Relaxed point defects in BaScCuSe3 (Cmcm)

Each is one defect in a periodic cell, named by the atoms that it adds and removes. Nearby atoms may have rearranged, and its site needn't be the most stable one. Unless it was free, the lattice is the bulk crystal's, which may come from another functional.

One Se vacancy (Ba10Cu10Sc10Se29, charge +2), loosely relaxed in r2SCAN:
59
Lattice="0 0 10.2464 -10.1515 -6.9638 0 10.1516 -6.9638 0" pbc="T T T"
Sc -2.102 -7.007 0.064
Sc 2.101 -7.006 0.058
Se -2.04 -12.168 0.51
Se 2.043 -12.167 0.513
Se -4.051 -5.195 0.53
Se 0.001 -5.243 0.486
Se 4.055 -5.198 0.526
Ba -0.004 -10.484 2.408
Ba -4.04 -10.4 2.505
Ba 4.048 -10.401 2.509
Cu 0.002 -6.52 2.524
Ba -2.006 -3.432 2.518
Ba 2.003 -3.427 2.51
Se -0.001 -0.877 2.542
Se -6.097 -7.863 2.564
Se -2.02 -7.885 2.645
Se 2.021 -7.888 2.644
Se 6.099 -7.865 2.561
Cu -8.106 -6.487 2.581
Cu -4.044 -6.496 2.554
Cu 4.044 -6.499 2.552
Cu 8.105 -6.484 2.579
Se -4.162 -5.085 4.546
Se 4.161 -5.084 4.543
Se -1.995 -12.074 4.582
Se 1.993 -12.075 4.582
Se 0 -5.315 4.627
Sc 0.001 -13.908 5.092
Sc -6.183 -6.975 5.116
Sc 6.184 -6.974 5.112
Sc -2.314 -6.757 5.069
Sc 2.313 -6.755 5.062
Se -4.028 -8.746 5.645
Se 4.031 -8.74 5.641
Se -2.017 -1.802 5.634
Se 2.021 -1.803 5.635
Se -2.057 -6.102 7.637
Se 2.054 -6.106 7.634
Ba 0 -3.509 7.633
Se 0.002 -13.03 7.661
Ba -2.073 -10.556 7.746
Ba 2.075 -10.548 7.747
Cu -4.06 -7.478 7.697
Cu 4.061 -7.479 7.699
Cu -8.112 -7.433 7.661
Cu 8.116 -7.433 7.662
Se -6.072 -6.088 7.674
Se 6.071 -6.09 7.671
Ba -4.05 -3.509 7.681
Ba 4.048 -3.51 7.684
Cu -0.001 -6.983 8.286
Se -4.076 -8.793 9.719
Se -0.003 -8.848 9.674
Se 4.076 -8.795 9.722
Se -2.022 -1.818 9.682
Se 2.023 -1.815 9.682
Sc -6.103 -6.992 10.238
Sc 6.107 -6.995 10.236
Sc 0.001 -0.037 10.208

One Ba vacancy (Ba9Cu10Sc10Se30, charge -2), loosely relaxed in r2SCAN:
59
Lattice="0 0 10.2464 -10.1515 -6.9638 0 10.1516 -6.9638 0" pbc="T T T"
Sc -0.002 -13.909 0.031
Sc -6.111 -6.956 0.015
Sc 6.114 -6.955 0.012
Sc -2.009 -6.948 0.014
Sc 2.007 -6.946 0.017
Se -2.022 -12.18 0.533
Se 2.022 -12.186 0.528
Se 4.101 -5.15 0.549
Se -4.103 -5.149 0.545
Se 0.001 -5.098 0.53
Ba -3.814 -10.394 2.559
Ba 3.821 -10.399 2.556
Se -6.038 -7.918 2.559
Se 6.034 -7.914 2.558
Se -1.959 -7.829 2.557
Se 1.951 -7.832 2.556
Cu -8.107 -6.535 2.556
Cu -4.001 -6.511 2.555
Cu 3.987 -6.511 2.557
Cu 8.107 -6.535 2.557
Cu -0.004 -6.406 2.559
Ba -2.085 -3.45 2.557
Ba 2.076 -3.447 2.559
Se 0 -0.95 2.559
Se -2.026 -12.187 4.586
Se 2.023 -12.188 4.587
Se -4.107 -5.146 4.564
Se -0.003 -5.099 4.589
Se 4.104 -5.148 4.568
Sc -0.001 -13.908 5.087
Sc -6.11 -6.954 5.102
Sc 6.112 -6.956 5.101
Sc -2.014 -6.945 5.097
Sc 2.01 -6.945 5.099
Se -4.029 -8.757 5.661
Se 4.03 -8.755 5.66
Se -0.001 -8.717 5.665
Se -2.041 -1.826 5.657
Se 2.044 -1.824 5.658
Se -0.001 -13.058 7.682
Ba -2 -10.488 7.68
Ba 1.984 -10.488 7.681
Cu -8.106 -7.45 7.68
Cu 8.105 -7.451 7.678
Cu -4.042 -7.416 7.681
Cu 0 -7.41 7.681
Cu 4.04 -7.414 7.679
Se -6.092 -6.069 7.68
Se 6.09 -6.069 7.678
Se -2.042 -6.02 7.68
Se 2.04 -6.017 7.682
Ba -4.085 -3.512 7.681
Ba -0.008 -3.497 7.683
Ba 4.105 -3.507 7.681
Se -4.031 -8.754 9.702
Se 4.023 -8.754 9.7
Se -0.002 -8.721 9.695
Se -2.043 -1.829 9.699
Se 2.038 -1.828 9.7

One Sc vacancy (Ba10Cu10Sc9Se30, charge -3), loosely relaxed in r2SCAN:
59
Lattice="0 0 10.2464 -10.1515 -6.9638 0 10.1516 -6.9638 0" pbc="T T T"
Sc -6.119 -6.96 0
Se -2.249 -12.061 0.543
Se 2.255 -12.05 0.552
Se -3.991 -5.187 0.562
Se 0.004 -5.159 0.556
Se 3.998 -5.193 0.557
Ba 0.007 -10.64 2.343
Cu -8.083 -6.502 2.512
Cu 8.083 -6.504 2.514
Ba -1.991 -3.325 2.516
Ba 1.995 -3.32 2.51
Ba -4.104 -10.419 2.567
Ba 4.093 -10.428 2.572
Se -6.05 -7.861 2.58
Se -1.971 -7.932 2.563
Se 1.974 -7.932 2.562
Se 6.052 -7.864 2.571
Cu -3.971 -6.54 2.56
Cu 0 -6.481 2.58
Cu 3.972 -6.541 2.56
Se 0 -0.819 2.562
Se -2.066 -12.117 4.567
Se 2.067 -12.123 4.573
Se -4.019 -5.176 4.563
Se 4.018 -5.174 4.56
Se 0 -5.136 4.578
Sc -10.15 -6.963 5.121
Sc -6.094 -6.966 5.123
Sc -1.995 -6.965 5.12
Sc 1.996 -6.961 5.117
Sc 6.097 -6.96 5.114
Se -4.017 -8.754 5.682
Se 0.003 -8.788 5.657
Se 4.021 -8.751 5.675
Se -2.063 -1.805 5.669
Se 2.069 -1.808 5.668
Se 0.002 -13.107 7.677
Ba -1.975 -10.602 7.727
Ba 1.985 -10.604 7.723
Cu -8.08 -7.422 7.719
Cu -3.971 -7.387 7.68
Cu 0 -7.444 7.656
Cu 3.972 -7.389 7.679
Cu 8.086 -7.423 7.725
Se -6.048 -6.063 7.664
Se 6.051 -6.065 7.66
Se -1.973 -5.994 7.675
Se 1.974 -5.996 7.673
Ba -4.091 -3.504 7.666
Ba 4.088 -3.503 7.675
Ba 0.005 -3.287 7.896
Se 0 -8.765 9.682
Se -3.995 -8.736 9.682
Se 3.994 -8.741 9.679
Se -2.252 -1.87 9.69
Se 2.252 -1.871 9.689
Sc -2.031 -6.962 10.242
Sc 2.033 -6.965 10.241
Sc 6.119 -6.966 10.238

One Sc vacancy (Ba10Cu10Sc9Se30, charge -2, atomic moments summing to 0.8 μB), relaxed in r2SCAN:
59
Lattice="0 0 10.2464 -10.1515 -6.9638 0 10.1516 -6.9638 0" pbc="T T T"
Se -2.243 -12.062 0.551
Se 2.247 -12.061 0.565
Se -3.996 -5.171 0.563
Se 0.005 -5.163 0.556
Se 4.001 -5.185 0.554
Ba 0.001 -10.605 2.359
Cu -8.105 -6.505 2.513
Cu 8.105 -6.511 2.499
Ba -2.008 -3.355 2.519
Ba 2.017 -3.358 2.519
Ba -4.098 -10.42 2.561
Ba 4.092 -10.417 2.577
Se -6.055 -7.854 2.588
Se -1.978 -7.921 2.563
Se 1.98 -7.922 2.559
Se 6.058 -7.861 2.564
Cu -3.978 -6.532 2.556
Cu 0 -6.484 2.581
Cu 3.978 -6.534 2.557
Se 0.003 -0.818 2.558
Se -2.059 -12.13 4.56
Se 2.057 -12.128 4.577
Se -4.026 -5.173 4.567
Se 4.023 -5.171 4.56
Se 0.001 -5.139 4.579
Sc -10.149 -6.963 5.119
Sc -6.082 -6.967 5.131
Sc -1.999 -6.964 5.12
Sc 2.002 -6.963 5.115
Sc 6.084 -6.959 5.106
Se -4.022 -8.757 5.68
Se 0.003 -8.787 5.656
Se 4.028 -8.756 5.672
Se -2.054 -1.798 5.664
Se 2.062 -1.795 5.679
Se -0.001 -13.107 7.68
Ba -2.001 -10.566 7.72
Ba 2.003 -10.572 7.72
Cu -8.104 -7.414 7.742
Cu -3.976 -7.393 7.682
Cu 0.001 -7.442 7.654
Cu 3.979 -7.397 7.682
Cu 8.107 -7.418 7.726
Se -6.055 -6.066 7.673
Se 6.056 -6.073 7.65
Se -1.979 -6.003 7.677
Se 1.981 -6.006 7.673
Ba -4.091 -3.511 7.662
Ba 4.085 -3.508 7.678
Ba 0.008 -3.32 7.879
Se -0.001 -8.762 9.681
Se 3.999 -8.758 9.675
Se -4 -8.743 9.683
Se -2.244 -1.863 9.673
Se 2.247 -1.866 9.687
Sc -6.102 -6.971 10.245
Sc -2.032 -6.96 10.243
Sc 2.035 -6.966 10.239
Sc 6.103 -6.955 10.239

One interstitial Se atom (Ba10Cu10Sc10Se31, charge -2), loosely relaxed in r2SCAN:
61
Lattice="0 0 10.2464 -10.1515 -6.9638 0 10.1516 -6.9638 0" pbc="T T T"
Sc -2.144 -7.074 0.035
Sc 6.2 -7.077 0.038
Se -2.02 -12.079 0.571
Se 2.029 -11.953 0.579
Se -4.075 -5.119 0.57
Se -0.415 -5.37 0.759
Se 4.477 -5.371 0.772
Se -6.122 -7.851 2.527
Se 2.033 -7.878 2.503
Cu -8.115 -6.443 2.535
Se 0.043 -0.887 2.527
Ba -4.087 -10.433 2.645
Ba -0.013 -10.397 2.559
Ba 4.075 -10.396 2.561
Se -2.118 -7.982 2.627
Se 6.189 -7.978 2.634
Cu -4.069 -6.512 2.552
Cu 8.148 -6.512 2.552
Ba -2.002 -3.458 2.638
Ba 2.03 -3.515 2.649
Cu -0.071 -6.665 2.724
Cu 4.136 -6.665 2.733
Se -2.054 -12.142 4.577
Se 2.025 -12.084 4.562
Se -4.039 -5.175 4.574
Se -0.007 -5.22 4.635
Se 4.061 -5.227 4.642
Sc 0.01 -13.888 5.086
Sc 2.025 -7.092 5.067
Sc -2.052 -7.002 5.148
Sc -6.1 -6.919 5.085
Sc 6.119 -7.015 5.153
Se -0.056 -8.853 5.644
Se 2.032 -1.76 5.646
Se 4.11 -8.847 5.652
Se -4.117 -8.738 5.688
Se -1.973 -1.788 5.685
Cu -8.115 -7.14 7.447
Se 2.021 -6.281 7.536
Se -0.046 -12.86 7.612
Se -6.048 -5.889 7.614
Ba -2.098 -10.436 7.733
Cu -0.088 -7.499 7.674
Cu 4.135 -7.491 7.676
Cu -4.136 -7.4 7.712
Cu 8.199 -7.412 7.708
Se -2.062 -6.093 7.703
Se 6.125 -6.098 7.706
Ba 0.031 -3.576 7.667
Ba 4.026 -3.59 7.653
Ba -3.984 -3.463 7.738
Ba 2.023 -10.37 7.756
Se -8.132 -8.218 9.542
Se -4.212 -8.771 9.701
Se -0.048 -8.759 9.729
Se 4.103 -8.758 9.727
Se -1.888 -1.807 9.71
Se 2.036 -4.099 9.893
Sc 0.01 -13.762 10.209
Sc -6.113 -6.806 10.206
Sc 2.033 -6.68 10.221

One interstitial Ba atom (Ba11Cu10Sc10Se30, charge +2), loosely relaxed in r2SCAN:
61
Lattice="0 0 10.2464 -10.1515 -6.9638 0 10.1516 -6.9638 0" pbc="T T T"
Se -0.142 -5.289 0.445
Se -2.052 -12.095 0.548
Se 4.187 -5.303 0.45
Se 2.017 -12.031 0.551
Se -4.066 -5.135 0.551
Ba 2.026 -3.29 0.949
Ba -4.072 -10.417 2.549
Ba -0.02 -10.346 2.54
Ba 4.054 -10.346 2.541
Se -6.19 -7.937 2.526
Se -2.071 -7.854 2.539
Se 6.116 -7.859 2.544
Cu -8.132 -6.466 2.542
Cu -4.138 -6.533 2.531
Cu -0.008 -6.461 2.549
Cu 8.176 -6.519 2.534
Ba -2.042 -3.451 2.54
Se 0.07 -0.968 2.53
Se 2.016 -7.819 2.554
Cu 4.038 -6.468 2.557
Ba 2.014 -3.374 4.053
Se -2.05 -12.103 4.527
Se 2.015 -12.036 4.52
Se -4.067 -5.142 4.519
Se -0.156 -5.299 4.658
Se 4.188 -5.306 4.663
Sc -0.03 -13.753 5.1
Sc -2.158 -7.025 5.115
Sc 6.2 -7.031 5.116
Sc -6.084 -6.792 5.095
Sc 2.018 -7.115 5.157
Se -4.193 -8.747 5.623
Se -1.918 -1.789 5.632
Se -0.05 -8.776 5.654
Se 4.086 -8.777 5.654
Se 2.025 -1.393 6.023
Cu -8.132 -6.653 7.597
Se -0.154 -12.767 7.652
Ba -2.123 -10.364 7.662
Ba 2.014 -10.369 7.678
Cu -4.146 -7.433 7.656
Cu -0.009 -7.403 7.666
Cu 4.046 -7.414 7.672
Cu 8.181 -7.43 7.663
Se -2.099 -6.108 7.665
Se 6.132 -6.108 7.667
Se 2.022 -6.044 7.678
Se -5.96 -5.804 7.651
Ba -0.097 -3.569 7.655
Ba 4.134 -3.566 7.656
Ba -3.997 -3.4 7.67
Se -8.147 -8.309 9.238
Se -0.053 -8.77 9.686
Se 4.083 -8.771 9.692
Se -4.201 -8.747 9.691
Se -1.916 -1.78 9.699
Sc -0.036 -13.739 10.206
Sc 2.016 -7.107 10.204
Sc -2.155 -7.023 10.214
Sc 6.193 -7.027 10.215
Sc -6.085 -6.78 10.202

One interstitial Cu atom (Ba10Cu11Sc10Se30, charge +1), loosely relaxed in r2SCAN:
61
Lattice="0 0 10.2464 -10.1515 -6.9638 0 10.1516 -6.9638 0" pbc="T T T"
Sc -6.047 -6.973 0.006
Sc 10.106 -6.974 0.006
Sc 2.029 -7.084 0.078
Se 2.03 -12.183 0.525
Se -2.034 -12.143 0.537
Se -4.055 -5.179 0.54
Se 0 -5.136 0.597
Se 4.066 -5.14 0.597
Ba -4.022 -10.385 2.572
Ba -0.004 -10.42 2.559
Ba 4.062 -10.418 2.56
Se -6.077 -7.861 2.56
Se 2.033 -7.887 2.633
Se -1.997 -7.837 2.57
Se 6.066 -7.846 2.569
Cu -8.118 -6.506 2.568
Cu -4.046 -6.491 2.576
Cu 0.047 -6.493 2.601
Cu 4.018 -6.497 2.6
Cu 8.106 -6.488 2.576
Ba -2.062 -3.413 2.575
Se -0.015 -0.892 2.56
Ba 2.029 -3.389 2.748
Se -2.034 -12.104 4.59
Se 2.027 -12.114 4.579
Se -0.002 -5.15 4.611
Se 4.061 -5.157 4.611
Se -4.058 -5.143 4.589
Sc -0.02 -13.887 5.102
Sc -6.074 -6.922 5.102
Sc -2.016 -6.945 5.143
Sc 6.08 -6.945 5.141
Sc 2.028 -6.951 5.182
Se -4.018 -8.724 5.639
Se -2.071 -1.759 5.64
Se 2.03 -1.752 5.648
Se 0.018 -8.726 5.715
Se 4.042 -8.722 5.712
Ba -0.092 -3.444 7.521
Ba 4.139 -3.445 7.523
Se 0.005 -13.061 7.691
Ba -1.99 -10.502 7.686
Ba 2.032 -10.52 7.689
Cu -8.114 -7.458 7.7
Cu -4.031 -7.426 7.686
Cu 0.021 -7.391 7.734
Cu 4.026 -7.392 7.734
Cu 8.088 -7.419 7.688
Se -6.092 -6.09 7.691
Se -2.027 -6.042 7.708
Se 6.079 -6.04 7.707
Ba -4.096 -3.525 7.687
Se 2.025 -5.973 7.796
Se -4.042 -8.774 9.7
Se 0.002 -8.779 9.727
Se 4.054 -8.775 9.726
Se 2.026 -1.893 9.697
Se -2.048 -1.812 9.698
Cu 2.033 -4.313 9.832
Sc -2.045 -6.985 10.24
Sc 6.108 -6.989 10.239

One interstitial Sc atom (Ba10Cu10Sc11Se30, charge +3), relaxed in r2SCAN:
61
Lattice="0 0 10.2464 -10.1515 -6.9638 0 10.1516 -6.9638 0" pbc="T T T"
Se -2.052 -12.132 0.478
Se 1.983 -12.11 0.454
Se -4.107 -5.19 0.479
Se -0.071 -5.188 0.499
Se 4.021 -5.186 0.512
Ba 4.032 -10.061 2.268
Sc -8.197 -6.752 2.372
Ba -4.058 -10.554 2.55
Ba -0.052 -10.329 2.519
Se -2.081 -7.925 2.534
Se 1.953 -7.78 2.514
Se 6.108 -7.804 2.513
Cu -3.91 -6.453 2.484
Cu -0.125 -6.502 2.535
Cu 8.102 -6.437 2.516
Ba -2.128 -3.535 2.537
Se -0.192 -1.04 2.543
Se -6.001 -7.996 2.572
Cu 4.049 -6.497 2.557
Ba 1.972 -3.684 2.558
Cu -5.955 -5.751 3.569
Se 2.058 -12.199 4.452
Se -2.023 -12.166 4.576
Se -4.003 -5.184 4.64
Se -0.068 -5.212 4.582
Se 4.028 -5.185 4.589
Sc -1.993 -7.04 5.099
Sc 2 -7.005 5.1
Sc 6.002 -6.987 5.091
Sc 9.926 -7.092 5.159
Sc -6.124 -7.419 5.441
Se -0.009 -8.829 5.62
Se 4.029 -8.815 5.573
Se -2.107 -1.87 5.646
Se -4.049 -8.913 5.701
Se 1.908 -1.924 5.708
Se -0.005 -13.062 7.611
Ba 2.012 -10.442 7.624
Cu -0.059 -7.486 7.641
Cu 8.119 -7.481 7.643
Cu 4.041 -7.437 7.558
Se -2.094 -6.138 7.648
Se 1.974 -6.117 7.639
Se 6.079 -6.098 7.636
Ba -2.036 -10.535 7.681
Cu -8.156 -7.521 7.729
Cu -4.121 -7.51 7.681
Se -6.144 -6.107 7.667
Ba -0.067 -3.627 7.731
Ba -4.121 -3.539 7.655
Ba 4.011 -3.662 7.779
Se 4.016 -8.739 9.599
Se -4.067 -8.828 9.701
Se -0.023 -8.797 9.679
Se -2.113 -1.832 9.665
Se 1.983 -1.738 9.835
Sc -5.953 -7.05 10.111
Sc 9.936 -7.009 10.072
Sc -2.021 -7.004 10.202
Sc 1.964 -6.976 10.182
Sc 6.022 -6.951 10.187

Se in place of one Ba atom (Ba9Cu10Sc10Se31, charge -2), loosely relaxed in r2SCAN:
60
Lattice="0 0 10.2464 -10.1515 -6.9638 0 10.1516 -6.9638 0" pbc="T T T"
Sc -6.106 -6.967 0.015
Sc 6.1 -7.009 0.008
Sc 2.013 -6.93 0
Sc -0.022 -0.02 0.03
Se -2.057 -12.301 0.476
Se 2.02 -12.212 0.513
Se 4.112 -5.168 0.525
Se 0.02 -5.059 0.499
Se -4.067 -5.173 0.562
Se -0.915 -9.823 2.535
Ba -3.876 -10.441 2.561
Ba 3.752 -10.373 2.559
Se -6.083 -7.923 2.566
Se 6.04 -7.945 2.561
Se -1.898 -7.682 2.571
Se 1.985 -7.738 2.559
Cu 8.116 -6.559 2.563
Cu -8.146 -6.521 2.561
Cu -4.195 -6.476 2.56
Cu 4.049 -6.485 2.565
Cu 0.086 -6.28 2.563
Ba 2.096 -3.471 2.564
Ba -2.081 -3.442 2.562
Se 0.005 -0.978 2.563
Se -2.058 -12.296 4.648
Se 2.023 -12.212 4.611
Se -4.066 -5.177 4.563
Se 4.115 -5.164 4.602
Se 0.019 -5.057 4.626
Sc -6.107 -6.968 5.119
Sc 6.103 -7.004 5.109
Sc 2.015 -6.929 5.117
Sc -0.02 -0.017 5.095
Sc -1.961 -6.917 5.207
Se 4.006 -8.785 5.672
Se -3.982 -8.742 5.674
Se 0.014 -8.681 5.704
Se -2.035 -1.878 5.677
Se 2.074 -1.835 5.669
Se 0.008 -13.093 7.686
Ba -1.958 -10.523 7.683
Ba 1.969 -10.505 7.68
Cu -8.074 -7.456 7.688
Cu 8.109 -7.475 7.687
Cu -3.991 -7.407 7.689
Cu 0.017 -7.352 7.677
Cu 4.014 -7.427 7.682
Se -6.065 -6.07 7.689
Se 6.086 -6.103 7.685
Se -2.025 -5.954 7.69
Se 2.062 -5.98 7.68
Ba -4.085 -3.483 7.682
Ba 0.032 -3.46 7.686
Ba 4.118 -3.507 7.69
Se 4.003 -8.787 9.691
Se -3.981 -8.743 9.703
Se 0.013 -8.676 9.653
Se -2.04 -1.882 9.693
Se 2.072 -1.835 9.707
Sc -1.961 -6.922 10.175

Se in place of one Ba atom (Ba9Cu10Sc10Se31, charge -4), loosely relaxed in r2SCAN:
60
Lattice="0 0 10.2464 -10.1515 -6.9638 0 10.1516 -6.9638 0" pbc="T T T"
Sc -6.075 -7.006 0.024
Sc 6.073 -7.011 0.02
Sc 0.001 -0.16 0.009
Se -2.014 -12.405 0.446
Se 2.01 -12.398 0.443
Se -4.206 -5.096 0.476
Se 4.208 -5.099 0.481
Se 0.002 -4.989 0.464
Ba -3.15 -10.303 2.558
Se 0.005 -10.324 2.56
Ba 3.152 -10.306 2.555
Se -5.971 -7.986 2.556
Se 5.973 -7.989 2.558
Se -2.029 -7.414 2.561
Se 2.029 -7.422 2.553
Cu -8.1 -6.658 2.553
Cu 8.102 -6.659 2.562
Cu -4.217 -6.318 2.552
Cu 4.214 -6.324 2.56
Cu 0.002 -6.178 2.559
Ba -2.189 -3.512 2.556
Ba 2.195 -3.516 2.559
Se 0.001 -1.098 2.555
Se -4.21 -5.096 4.63
Se 4.203 -5.099 4.637
Se -2.011 -12.404 4.676
Se 2.016 -12.401 4.669
Se 0 -4.992 4.656
Sc -6.072 -7.011 5.095
Sc 6.072 -7.007 5.09
Sc -2.009 -6.85 5.142
Sc 2.013 -6.854 5.131
Sc 0.002 -0.161 5.103
Se -3.938 -8.764 5.668
Se 3.943 -8.769 5.668
Se -0.004 -8.652 5.652
Se -2.09 -1.923 5.672
Se 2.097 -1.929 5.679
Se -0.002 -13.159 7.679
Ba -1.959 -10.522 7.685
Ba 1.951 -10.521 7.675
Cu -8.093 -7.514 7.681
Cu 8.092 -7.515 7.679
Cu -3.97 -7.417 7.679
Cu 0 -7.361 7.678
Cu 3.97 -7.418 7.681
Se -6.088 -6.132 7.679
Se 6.086 -6.133 7.682
Se -2.041 -5.94 7.681
Se 2.042 -5.939 7.676
Ba -4.161 -3.512 7.674
Ba -0.007 -3.471 7.681
Ba 4.179 -3.517 7.684
Se -3.943 -8.764 9.692
Se 3.937 -8.766 9.691
Se 0.001 -8.656 9.702
Se -2.095 -1.923 9.687
Se 2.088 -1.929 9.684
Sc -2.009 -6.852 10.228
Sc 2.009 -6.852 10.22

Se in place of one Ba atom (Ba9Cu10Sc10Se31, charge -1, atomic moments summing to 0.7 μB), loosely relaxed in r2SCAN:
60
Lattice="0 0 10.2464 -10.1515 -6.9638 0 10.1516 -6.9638 0" pbc="T T T"
Sc -10.135 -6.969 0.028
Sc -6.106 -6.973 0.011
Sc 6.101 -6.994 0.004
Sc 2.033 -6.935 0.018
Se -2.039 -12.251 0.487
Se 2.039 -12.192 0.517
Se 4.097 -5.164 0.522
Se 0.01 -5.088 0.5
Se -4.049 -5.187 0.57
Se -0.88 -9.87 2.538
Ba -3.971 -10.453 2.558
Ba 3.775 -10.367 2.557
Se -6.095 -7.917 2.566
Se 6.038 -7.91 2.557
Se 1.986 -7.763 2.562
Se -1.9 -7.724 2.569
Cu -8.157 -6.506 2.562
Cu -4.203 -6.48 2.561
Cu 4.026 -6.472 2.567
Cu 8.111 -6.516 2.563
Cu 0.075 -6.31 2.562
Ba 2.071 -3.453 2.564
Ba -2.063 -3.421 2.565
Se -0.004 -0.953 2.562
Se -2.035 -12.236 4.625
Se 2.04 -12.19 4.606
Se -4.049 -5.192 4.556
Se 4.094 -5.159 4.606
Se 0.008 -5.089 4.625
Sc -10.133 -6.964 5.093
Sc -6.107 -6.971 5.122
Sc 6.099 -6.991 5.11
Sc 2.033 -6.934 5.105
Sc -1.975 -6.934 5.224
Se -3.99 -8.751 5.669
Se 4.027 -8.772 5.658
Se 0.003 -8.72 5.692
Se -2.033 -1.84 5.664
Se 2.064 -1.833 5.669
Se 0.013 -13.084 7.684
Ba -1.997 -10.534 7.684
Ba 2.012 -10.521 7.681
Cu -8.075 -7.455 7.689
Cu 8.111 -7.458 7.688
Cu -3.988 -7.422 7.688
Cu 0.003 -7.387 7.685
Cu 4.028 -7.434 7.679
Se -6.056 -6.076 7.689
Se 6.086 -6.092 7.681
Se -2.023 -5.967 7.689
Se 2.045 -6.021 7.687
Ba -4.088 -3.47 7.682
Ba 0.035 -3.458 7.683
Ba 4.108 -3.517 7.69
Se 4.022 -8.775 9.701
Se -3.988 -8.75 9.708
Se 0.002 -8.719 9.681
Se -2.035 -1.848 9.703
Se 2.063 -1.835 9.706
Sc -1.971 -6.931 10.159

Se in place of one Ba atom (Ba9Cu10Sc10Se31, charge -3, atomic moments summing to 0.6 μB), loosely relaxed in r2SCAN:
60
Lattice="0 0 10.2464 -10.1515 -6.9638 0 10.1516 -6.9638 0" pbc="T T T"
Sc -6.073 -7.008 0.019
Sc 6.07 -7.011 0.016
Sc 0.001 -0.116 0.011
Se -2.032 -12.366 0.461
Se 2.031 -12.362 0.459
Se -4.181 -5.115 0.497
Se 4.179 -5.117 0.502
Se 0.002 -5.012 0.476
Ba -3.368 -10.337 2.559
Se 0.005 -10.316 2.563
Ba 3.373 -10.339 2.553
Se -5.979 -7.977 2.556
Se 5.98 -7.979 2.557
Se -1.989 -7.527 2.558
Se 1.988 -7.533 2.556
Cu -8.094 -6.633 2.554
Cu 8.094 -6.635 2.56
Cu -4.146 -6.378 2.553
Cu 4.143 -6.382 2.56
Cu 0.001 -6.202 2.559
Ba -2.181 -3.485 2.556
Ba 2.183 -3.483 2.558
Se 0 -1.054 2.556
Se -4.181 -5.117 4.613
Se 4.179 -5.115 4.615
Se 0 -5.012 4.641
Se -2.028 -12.365 4.656
Se 2.033 -12.361 4.651
Sc -6.073 -7.011 5.097
Sc 6.071 -7.008 5.094
Sc -2.008 -6.869 5.137
Sc 2.01 -6.872 5.133
Sc 0.005 -0.117 5.101
Se -3.954 -8.766 5.671
Se 3.956 -8.766 5.668
Se 0 -8.648 5.682
Se -2.076 -1.9 5.67
Se 2.083 -1.905 5.674
Se 0 -13.137 7.679
Ba -1.956 -10.524 7.682
Ba 1.962 -10.523 7.679
Cu -8.093 -7.5 7.681
Cu 8.094 -7.5 7.679
Cu -3.979 -7.415 7.679
Cu 3.98 -7.415 7.68
Cu 0 -7.342 7.68
Se -6.084 -6.12 7.678
Se 6.084 -6.118 7.681
Se -2.046 -5.944 7.681
Se 2.045 -5.945 7.679
Ba -4.151 -3.51 7.676
Ba 0.005 -3.467 7.681
Ba 4.136 -3.511 7.684
Se -3.957 -8.766 9.689
Se 3.954 -8.766 9.689
Se -0.001 -8.648 9.678
Se -2.082 -1.901 9.688
Se 2.077 -1.904 9.688
Sc -2.009 -6.871 10.228
Sc 2.01 -6.869 10.224

Se in place of one Cu atom (Ba10Cu9Sc10Se31, charge +3), loosely relaxed in r2SCAN:
60
Lattice="0 0 10.2464 -10.1515 -6.9638 0 10.1516 -6.9638 0" pbc="T T T"
Sc -10.144 -6.959 -0.001
Se -2.024 -12.129 0.532
Se 2.037 -12.127 0.537
Se -4.045 -5.157 0.509
Se 4.059 -5.157 0.501
Se 0.02 -5.158 0.585
Se 2.229 -7.86 2.547
Ba -4.084 -10.509 2.556
Ba 0.001 -10.492 2.561
Ba 4.094 -10.508 2.563
Se -2.228 -7.862 2.572
Se -6.051 -7.845 2.566
Se 6.057 -7.842 2.552
Se -0.001 -6.653 2.555
Cu -8.098 -6.508 2.56
Cu 8.103 -6.505 2.559
Cu -4.126 -6.407 2.562
Cu 4.13 -6.406 2.556
Ba -2.084 -3.328 2.55
Ba 2.086 -3.33 2.568
Se 0.002 -0.881 2.559
Se -0.017 -5.165 4.53
Se -2.031 -12.126 4.583
Se 2.03 -12.129 4.586
Se -4.054 -5.157 4.616
Se 4.05 -5.159 4.611
Sc -0.002 -13.923 5.119
Sc -6.13 -6.951 5.138
Sc 6.132 -6.949 5.129
Sc 2.174 -7.03 5.246
Sc -2.179 -7.022 5.252
Se 0.005 -8.706 5.621
Se -2.023 -1.807 5.644
Se -4.073 -8.775 5.677
Se 4.078 -8.772 5.669
Se 2.023 -1.805 5.652
Se 0.002 -13.066 7.682
Ba -2.017 -10.532 7.685
Ba 2.021 -10.532 7.681
Cu -8.088 -7.434 7.687
Cu -4.002 -7.421 7.683
Cu 0.002 -7.445 7.683
Cu 4.008 -7.42 7.679
Cu 8.092 -7.435 7.676
Se -6.076 -6.075 7.688
Se 6.081 -6.074 7.675
Se -1.989 -6.004 7.686
Se 1.993 -6.004 7.677
Ba -4.071 -3.501 7.681
Ba 4.082 -3.5 7.683
Ba -0.003 -3.363 7.682
Se -4.071 -8.772 9.694
Se 4.077 -8.772 9.687
Se -0.001 -8.705 9.746
Se -2.019 -1.803 9.713
Se 2.028 -1.805 9.719
Sc -2.171 -7.028 10.118
Sc 2.183 -7.019 10.112
Sc -6.125 -6.95 10.235
Sc 6.135 -6.95 10.226
